Relaxed surfaces of Zn2LiBe2AlS6 (Pna21)

Miller indices refer to the conventional cell with roughly a = 19.1 Å, b = 7.4 Å, c = 6.0 Å. A slab's termination, or an adsorbate's site, needn't be the most stable one. Unless it was free, the lattice is the bulk crystal's, which may come from another functional.

A (110) slab (8 Al, 16 Be, 8 Li, 48 S and 16 Zn atoms), relaxed in r2SCAN:
96
Lattice="6.0292 0 0 0 20.4411 0 0 0 28.046" pbc="T T F"
S 0.638 8.856 7.074
S 0.555 12.593 7.382
Zn 2.826 8.76 7.643
Li 2.89 12.662 7.583
S 3.925 6.828 7.776
S 0.911 16.37 8.023
Be 5.804 7.386 8.206
Al 0.039 10.678 8.331
S 3.778 10.625 8.527
Be 2.76 16.295 8.703
S 0.932 19.956 8.701
Zn 0.097 14.353 8.798
S 3.723 14.5 8.898
Li 2.949 3.058 9.289
Be 2.829 19.771 9.312
S 0.609 3.139 9.358
Zn 0.095 17.921 9.495
S 3.727 17.951 9.464
S 0.688 6.599 9.862
Zn 3.055 6.693 9.934
S 3.816 0.94 10.043
Al 0.09 1.108 10.065
S 0.904 10.331 10.396
Be 3.018 10.355 10.499
Be 0.016 4.673 10.625
S 3.913 4.694 10.718
Al 3.032 14.013 11.006
S 0.787 14.161 11.074
Zn 0.01 8.378 11.29
S 3.694 8.502 11.329
S 3.689 11.968 11.706
Zn 3.031 17.588 11.747
Li 0.05 12.024 11.802
S 0.694 17.575 11.773
S 0.721 0.605 12.195
Zn 3.046 0.772 12.28
Be 0.037 15.638 12.369
S 3.944 15.56 12.361
S 0.781 4.544 12.614
Al 3.027 4.492 12.763
Be 0.057 19.202 12.977
S 3.935 19.222 13.13
Be 3.048 8.119 13.323
S 0.902 8.203 13.435
Li 0.053 2.473 13.5
S 3.7 2.524 13.671
Zn 3.035 11.619 13.94
S 3.72 6.235 14.011
S 0.705 11.538 14.035
Zn 0.02 6.153 14.106
S 0.686 15.248 14.375
Li 3.068 15.299 14.546
S 3.917 9.569 14.611
Be 0.033 9.653 14.723
S 0.921 18.991 14.916
Be 3.072 19.012 15.069
Al 0.012 13.28 15.283
S 3.795 13.228 15.433
Be 3.052 2.134 15.677
S 0.929 2.212 15.685
Zn 0.031 17 15.766
S 3.736 17.167 15.851
Li 3.064 5.748 16.244
Zn 0.017 0.184 16.299
S 3.709 0.197 16.273
S 0.674 5.804 16.34
S 0.68 9.271 16.717
Zn 3.024 9.394 16.756
S 3.801 3.611 16.972
Al 0.018 3.759 17.04
S 0.899 13.078 17.328
Be 3.031 13.099 17.421
Be 0.004 7.417 17.547
S 3.919 7.442 17.651
Al 3.104 16.664 17.981
S 0.801 16.833 18.003
Zn 0.04 11.079 18.112
S 3.702 11.173 18.184
S 0.712 20.262 18.582
Zn 3.109 20.293 18.551
S 3.623 14.633 18.688
Be 5.844 18.443 18.734
Li 5.963 14.714 18.757
S 0.709 3.272 19.148
Zn 3.112 3.419 19.248
Be 5.775 1.477 19.343
S 3.947 18.257 19.345
S 0.764 7.147 19.519
Al 3.053 7.094 19.715
Be 2.789 10.386 19.84
S 3.925 1.402 20.023
S 0.91 10.944 20.27
Zn 5.841 9.012 20.403
Li 5.905 5.11 20.463
S 3.569 5.179 20.664
S 3.653 8.916 20.972

A (210) slab (8 Al, 16 Be, 8 Li, 48 S and 16 Zn atoms), relaxed in r2SCAN with the first 37 atoms held:
96
Lattice="6.0292 0 0 0 24.1145 0 0 0 26.0818" pbc="T T F"
Zn 3.001 19.748 10.892
S 0.659 19.746 11.04
Li 0.012 1.26 11.208
S 3.662 1.33 11.32
Al 3.017 16.138 11.326
S 0.764 16.286 11.361
Be 0.009 21.652 11.749
S 0.894 12.43 11.816
Be 3.01 12.43 11.88
S 3.891 21.689 11.871
S 3.908 18.014 12.161
Be 6.024 18.076 12.177
S 0.659 8.677 12.315
Zn 3.001 8.821 12.351
S 3.662 14.352 12.565
Li 0.012 14.443 12.661
Li 3.027 5.147 12.868
S 0.647 5.237 12.964
Zn 6.015 10.769 13.179
S 3.673 10.912 13.214
Be 3.01 1.514 13.353
S 0.894 1.576 13.368
Be 6.024 7.16 13.649
S 3.908 7.159 13.713
S 0.876 22.015 13.658
Be 3.023 22.052 13.781
S 3.779 3.303 14.168
Al 0.002 3.452 14.204
S 0.647 18.26 14.209
Li 3.027 18.33 14.321
S 3.673 23.958 14.489
Zn 6.015 23.957 14.637
Zn 3.018 14.632 14.806
S 0.686 14.593 14.923
Zn 0.003 20.36 15.039
S 3.701 20.483 15.03
Be 3.023 11.123 15.236
S 0.58 0.648 7.08
Li 2.939 0.677 7.078
S 0.895 21.109 7.408
S 3.912 2.67 7.802
S 0.881 17.489 7.787
Be 2.796 21.131 8.027
Be 5.798 2.139 8.155
S 0.539 13.706 8.285
S 3.777 22.873 8.302
Al 0.049 22.996 8.296
Li 2.872 13.831 8.449
Be 2.734 17.61 8.441
S 3.706 19.42 8.653
Zn 0.074 19.392 8.765
S 0.612 10.065 8.976
Zn 0.082 15.794 9.135
S 3.705 15.968 9.169
S 0.875 6.739 9.439
Zn 2.77 10.165 9.498
S 0.757 3.002 9.735
Al 0.039 12.129 9.737
Al 3.021 2.93 9.795
S 3.774 12.136 9.926
Be 2.783 6.633 9.953
S 3.902 8.343 10.209
Be 0.073 8.462 10.257
S 0.68 23.186 10.469
Zn 3.013 23.366 10.499
S 3.702 4.957 10.597
Zn 0.014 5.017 10.676
S 0.876 11.246 15.294
S 0.758 7.446 15.608
Al 6.022 16.629 15.628
Al 3.051 7.462 15.796
S 3.77 16.609 15.764
Zn 5.806 9.428 16.042
S 3.881 12.866 16.067
Be 0.012 12.996 16.172
S 0.691 3.599 16.365
Zn 3.098 3.777 16.398
S 3.633 9.537 16.532
Zn 3.091 0.158 16.773
S 0.692 0.139 16.879
Be 5.751 1.953 17.09
Li 5.891 5.742 17.078
S 3.558 5.874 17.237
Al 3.078 20.606 17.22
S 0.772 20.79 17.228
Be 5.815 22.535 17.497
S 3.896 2.07 17.74
S 0.863 16.947 17.687
Be 3.043 16.984 17.765
Zn 2.745 13.741 17.898
S 3.91 22.524 18.093
S 0.618 13.071 18.163
Zn 5.749 15.108 18.476
S 3.581 18.867 18.482
Li 5.912 18.953 18.515
S 3.625 15.431 19.087

A (010) slab (8 Al, 16 Be, 8 Li, 48 S and 16 Zn atoms), relaxed in r2SCAN with the first 48 atoms held:
96
Lattice="6.0292 0 0 0 19.06 0 0 0 30.9142" pbc="T T F"
S 0.659 8.922 12.571
S 0.647 15.336 12.552
Be 0.009 0.464 12.685
S 0.686 2.47 12.658
Zn 3.018 2.573 12.727
S 3.908 6.866 12.746
Be 6.024 6.906 12.695
Zn 3.001 9.014 12.687
Al 0.002 13.165 12.666
Li 3.027 15.323 12.683
S 3.891 0.419 12.805
S 3.779 13.069 12.785
S 0.764 5.991 14.436
S 0.876 18.641 14.416
Li 0.012 3.737 14.538
Zn 6.015 10.046 14.534
S 0.894 12.194 14.475
Be 3.01 12.154 14.526
Zn 0.003 16.487 14.494
Be 3.023 18.596 14.536
Al 3.017 5.895 14.555
S 3.701 16.59 14.563
S 3.662 3.724 14.669
S 3.673 10.138 14.65
S 3.662 13.254 16.245
S 3.673 0.608 16.264
Zn 6.015 0.516 16.38
Be 3.01 2.624 16.389
S 0.894 2.664 16.439
Zn 0.003 6.957 16.42
S 3.701 7.06 16.351
Be 3.023 9.066 16.378
Li 0.012 13.267 16.376
Al 3.017 15.425 16.359
S 0.876 9.111 16.498
S 0.764 15.521 16.478
S 3.779 3.539 18.13
S 3.891 9.949 18.109
Al 0.002 3.635 18.248
Li 3.027 5.793 18.231
Be 0.009 9.994 18.229
Zn 3.018 12.103 18.187
S 3.908 16.396 18.168
Be 6.024 16.436 18.219
Zn 3.001 18.544 18.227
S 0.686 12 18.256
S 0.659 18.452 18.343
S 0.647 5.806 18.363
S 3.615 16.584 7.131
S 0.863 18.732 7.06
Zn 5.805 16.874 7.629
Be 2.726 18.338 7.664
S 3.53 13.179 8.757
S 3.687 0.59 8.94
Al 3.015 15.302 8.943
Zn 0.057 0.624 9.022
S 0.907 2.769 9
Li 5.863 13.193 8.977
S 0.727 15.439 9.105
Be 2.807 2.352 9.476
S 3.796 3.582 10.735
S 3.877 9.896 10.735
Zn 3.076 12.056 10.735
S 3.892 16.359 10.748
Li 2.936 5.85 10.833
Al 0.072 3.747 10.874
S 0.593 5.885 10.948
S 0.672 11.972 10.856
Be 6.007 16.394 10.853
Zn 2.984 18.459 10.937
S 0.648 18.436 10.96
Be 5.746 10.208 11.298
Be 5.746 0.678 19.616
S 0.648 8.906 19.954
Zn 2.984 8.929 19.977
Al 0.072 13.277 20.04
S 0.593 15.415 19.966
S 0.672 2.442 20.058
Be 6.007 6.864 20.062
Li 2.936 15.38 20.081
S 3.877 0.366 20.179
Zn 3.076 2.526 20.179
S 3.892 6.829 20.167
S 3.796 13.112 20.179
Be 2.807 11.882 21.438
S 0.727 5.909 21.81
Li 5.863 3.663 21.937
Zn 0.057 10.154 21.892
S 0.907 12.299 21.914
Al 3.015 5.772 21.972
S 3.687 10.12 21.974
S 3.53 3.649 22.158
Be 2.726 8.808 23.25
Zn 5.805 7.344 23.285
S 3.615 7.054 23.784
S 0.863 9.202 23.854

A (320) slab (16 Al, 32 Be, 16 Li, 96 S and 32 Zn atoms), relaxed in r2SCAN with the first 96 atoms held:
192
Lattice="6.0292 0 0 0 44.0924 0 0 0 28.2104" pbc="T T F"
S 3.662 10.927 11.318
S 3.701 25.816 11.33
S 3.673 40.384 11.304
Be 6.024 3.654 11.44
Li 0.012 11.004 11.425
S 3.908 14.61 11.402
Be 6.024 14.669 11.426
Li 0.012 22.031 11.433
Zn 0.003 25.761 11.441
S 3.891 29.196 11.399
Zn 0.003 36.744 11.373
S 3.701 36.868 11.38
S 3.779 43.855 11.444
S 3.908 3.645 11.504
Zn 6.015 7.293 11.452
S 3.673 7.431 11.506
Be 0.009 18.27 11.475
Be 0.009 29.296 11.479
Al 0.002 32.953 11.462
Zn 6.015 40.362 11.451
Al 0.002 43.998 11.499
S 3.891 18.291 11.602
S 3.662 22.086 11.553
S 3.779 32.93 11.613
S 0.764 3.738 13.405
S 0.876 18.377 13.416
Be 3.023 7.373 13.538
S 0.647 14.582 13.465
Be 3.023 18.398 13.542
S 0.659 29.237 13.512
S 0.894 33.023 13.514
Al 3.017 36.763 13.519
Al 3.017 3.715 13.556
S 0.876 7.472 13.619
Zn 3.018 10.907 13.576
Li 3.027 14.637 13.585
Be 3.01 21.999 13.592
S 0.894 22.059 13.615
Li 3.027 25.665 13.592
Zn 3.001 29.375 13.566
Be 3.01 33.014 13.577
S 0.764 36.906 13.573
Zn 3.001 40.399 13.567
S 0.686 43.893 13.637
Zn 3.018 44.017 13.645
S 0.686 10.853 13.687
S 0.647 25.742 13.699
S 0.659 40.377 13.713
S 3.701 5.626 14.523
S 3.673 20.194 14.497
S 3.662 34.829 14.511
Li 0.012 1.841 14.626
Zn 0.003 5.571 14.634
S 3.891 9.006 14.591
Zn 0.003 16.554 14.566
S 3.701 16.678 14.573
Zn 6.015 20.172 14.644
S 3.779 23.665 14.637
Be 6.024 27.556 14.633
Zn 6.015 31.196 14.644
Li 0.012 34.906 14.618
S 3.908 38.512 14.595
Be 6.024 38.571 14.619
S 3.662 1.896 14.745
Be 0.009 9.106 14.672
Al 0.002 12.763 14.655
Al 0.002 23.808 14.692
S 3.908 27.548 14.697
S 3.673 31.334 14.698
Be 0.009 42.173 14.668
S 3.779 12.74 14.805
S 3.891 42.193 14.795
S 0.764 27.641 16.598
S 0.876 42.279 16.609
S 0.659 9.047 16.705
S 0.894 12.833 16.707
Al 3.017 16.573 16.712
Al 3.017 27.618 16.749
Be 3.023 31.275 16.731
S 0.647 38.484 16.658
Be 3.023 42.3 16.735
Be 3.01 1.809 16.784
S 0.894 1.869 16.808
Li 3.027 5.474 16.785
Zn 3.001 9.185 16.759
Be 3.01 12.824 16.77
S 0.764 16.715 16.766
Zn 3.001 20.208 16.76
S 0.686 23.703 16.83
Zn 3.018 23.827 16.838
S 0.876 31.374 16.812
Zn 3.018 34.81 16.769
Li 3.027 38.539 16.778
S 0.647 5.551 16.892
S 0.659 20.187 16.906
S 0.686 34.755 16.88
S 0.525 10.867 6.964
S 0.871 14.679 7.007
S 0.888 18.307 7.109
S 0.612 7.132 7.228
Li 2.86 10.959 7.156
S 0.573 21.974 7.263
Li 2.933 22.013 7.277
Be 2.722 14.714 7.686
Be 2.787 18.241 7.741
Zn 2.801 7.12 7.803
Zn 0.062 12.817 8.102
S 3.897 5.232 8.237
Al 0.013 9.122 8.199
S 3.689 12.979 8.168
Zn 0.052 16.431 8.224
S 3.687 16.47 8.168
S 3.769 19.941 8.22
Al 0.041 20.061 8.233
S 3.91 23.893 8.26
S 3.753 9.094 8.4
Be 5.793 23.308 8.526
Be 5.774 5.852 8.564
S 0.762 23.942 10.208
S 0.841 38.59 10.25
S 0.676 5.346 10.319
S 0.877 9.105 10.293
Al 2.999 12.849 10.329
Al 3.029 23.898 10.274
S 0.508 34.753 10.275
Li 2.892 1.774 10.407
Zn 3.036 5.456 10.389
Be 2.993 9.136 10.391
S 0.753 13.003 10.376
S 0.676 19.962 10.413
S 0.578 31.034 10.395
Li 2.839 34.831 10.403
S 0.858 42.246 10.355
S 0.556 1.833 10.507
S 0.65 16.48 10.528
Zn 2.977 16.492 10.471
Zn 3.009 20.136 10.461
S 0.839 27.68 10.456
Be 2.754 27.544 10.918
Zn 2.729 31.068 10.92
Be 2.702 38.599 10.882
Be 2.762 42.172 10.94
Be 5.777 18.399 17.27
Be 5.717 21.972 17.329
Zn 5.776 29.507 17.321
S 3.57 14.645 17.703
S 3.664 44.086 17.682
Zn 5.991 44.078 17.742
S 3.767 3.473 17.835
Be 6.007 7.341 17.82
Zn 0.021 11.022 17.822
Li 5.906 14.704 17.803
Li 5.859 25.74 17.805
S 3.612 29.541 17.812
S 3.881 32.894 17.783
Al 6.019 36.678 17.849
Zn 6.013 40.439 17.75
S 3.687 40.595 17.791
Al 6.014 3.628 17.884
S 3.891 7.372 17.917
S 3.69 11.132 17.893
S 3.873 18.324 17.855
S 3.527 25.819 17.934
Be 0.015 33.003 17.903
S 3.856 21.981 17.961
S 3.767 36.644 17.981
Be 2.758 10.618 19.647
Zn 2.744 33.517 19.714
S 0.736 7.374 19.811
S 0.617 32.817 19.89
S 0.857 36.724 19.932
Zn 3.066 0.003 19.991
S 0.672 3.477 20.045
Al 3.026 7.343 20.01
S 0.881 11.238 19.975
Be 3.037 36.751 20.016
Al 3.059 40.416 19.973
S 0.754 40.591 19.984
S 0.669 44.068 20.043
Zn 3.076 3.637 20.112
Zn 5.814 9.349 20.407
Be 5.736 1.736 20.523
Zn 5.745 34.794 20.469
Be 5.797 42.292 20.464
S 3.625 9.335 20.981
S 3.57 38.52 20.981
Li 5.902 38.603 21.022
Li 5.875 5.503 21.051
S 3.621 35.034 21.117
S 3.897 42.202 21.082
S 3.884 1.767 21.198
S 3.539 5.595 21.241

A (310) slab (12 Al, 24 Be, 12 Li, 72 S and 24 Zn atoms), relaxed in r2SCAN with the first 60 atoms held:
144
Lattice="6.0292 0 0 0 29.2283 0 0 0 29.0604" pbc="T T F"
S 0.647 11.998 11.847
S 0.659 2.23 11.905
Zn 3.001 2.378 11.911
Li 3.027 12.089 11.942
S 0.686 21.717 12.037
Zn 3.018 21.837 12.004
Zn 0.003 14.221 12.24
S 3.701 14.34 12.207
Zn 6.015 4.452 12.333
S 3.673 4.599 12.339
Li 0.012 23.969 12.302
S 3.662 24.06 12.397
Zn 3.001 18.393 13.115
Zn 3.018 8.562 13.156
Li 3.027 28.109 13.152
S 0.647 28.217 13.228
S 0.686 8.547 13.279
S 0.659 18.42 13.261
Be 6.024 1.01 13.515
S 3.908 1.022 13.578
Al 0.002 10.669 13.567
Be 0.009 20.43 13.575
S 3.779 10.696 13.717
S 3.891 20.491 13.687
Be 3.023 5.21 14.279
S 0.876 5.331 14.322
Al 3.017 14.942 14.262
S 0.764 15.095 14.266
Be 3.01 24.646 14.352
S 0.894 24.71 14.355
S 3.891 7.098 14.738
S 3.908 16.947 14.705
Be 6.024 17.011 14.708
Be 0.009 7.219 14.782
S 3.779 26.563 14.794
Al 0.002 26.715 14.799
S 0.764 1.733 15.344
S 0.876 21.167 15.373
Al 3.017 1.761 15.494
S 0.894 11.407 15.483
Be 3.01 11.42 15.546
Be 3.023 21.228 15.486
S 3.701 3.882 15.782
S 3.662 13.44 15.833
S 3.673 23.237 15.8
Zn 0.003 3.867 15.905
Li 0.012 13.548 15.909
Zn 6.015 23.265 15.945
S 0.659 7.83 16.722
Zn 3.001 7.978 16.727
S 0.647 17.597 16.663
Li 3.027 17.689 16.758
Zn 3.018 27.436 16.82
S 0.686 27.317 16.854
S 3.701 19.94 17.023
Li 0.012 0.34 17.119
Zn 6.015 10.051 17.15
Zn 0.003 19.821 17.057
S 3.662 0.432 17.214
S 3.673 10.199 17.155
S 0.554 6.307 6.956
Li 2.891 6.57 7.12
S 3.655 8.776 7.278
Zn 5.763 8.234 7.775
S 0.619 2.869 8.338
S 0.616 12.848 8.428
S 0.593 22.558 8.38
Li 2.952 22.585 8.359
Al 0.03 5.025 8.679
S 3.918 24.68 8.681
S 3.904 15.001 8.838
Zn 2.77 3.113 8.854
S 3.772 5.126 8.876
Zn 2.804 13.037 8.868
Be 5.804 24.233 9.132
Be 5.832 14.517 9.184
Al 3.005 9.3 9.314
S 0.748 9.506 9.401
S 0.914 19.058 9.439
S 0.879 28.966 9.475
Be 6.01 11.432 9.837
S 3.905 1.469 9.916
Be 0.081 1.588 9.941
S 3.894 11.311 9.872
S 3.793 20.954 9.948
Al 0.065 21.089 9.94
Be 2.829 19.184 10.028
Be 2.786 28.975 10.004
S 0.761 25.379 10.516
S 0.882 5.766 10.641
S 0.879 15.604 10.56
Be 3.048 15.625 10.628
Al 3.024 25.323 10.585
Be 3.001 5.858 10.731
S 3.643 7.861 10.997
S 3.693 17.639 11.007
Zn 0.017 27.539 11.034
S 3.706 27.464 10.974
Li 0.019 7.944 11.083
Zn 0.015 17.714 11.102
Zn 3.016 14.176 17.948
Li 3.035 4.486 17.98
Zn 3.031 23.913 17.972
S 0.628 4.566 18.064
S 0.676 14.166 18.097
S 0.676 23.999 18.061
Be 6.019 6.571 18.332
S 3.899 6.667 18.422
Al 6.013 16.296 18.387
Be 0.033 26.021 18.43
S 3.763 16.301 18.518
S 3.892 26.036 18.497
Be 5.839 22.446 19.036
Be 3.032 10.789 19.125
S 0.88 10.947 19.124
Al 3.081 20.491 19.148
S 0.777 20.672 19.118
Be 2.996 0.994 19.224
S 0.881 1.114 19.189
S 3.875 12.693 19.546
Be 0.006 12.836 19.635
S 3.923 22.546 19.624
S 3.765 2.92 19.662
Al 6.022 3.125 19.747
Be 2.819 27.128 19.871
S 0.762 7.293 20.191
Zn 5.808 9.317 20.223
S 0.891 26.647 20.219
Zn 5.821 28.612 20.188
S 0.859 17.012 20.34
Al 3.047 7.399 20.388
Be 3.039 17.058 20.408
S 3.632 28.799 20.625
S 3.645 9.558 20.729
S 3.585 19.045 20.735
Li 5.916 19.141 20.759
Zn 2.745 13.905 21.17
Zn 2.751 4.191 21.288
Zn 5.745 15.361 21.476
S 0.617 13.305 21.57
S 0.644 3.647 21.784
Li 5.91 5.852 21.946
S 3.62 15.798 22.008
S 3.574 6.117 22.109
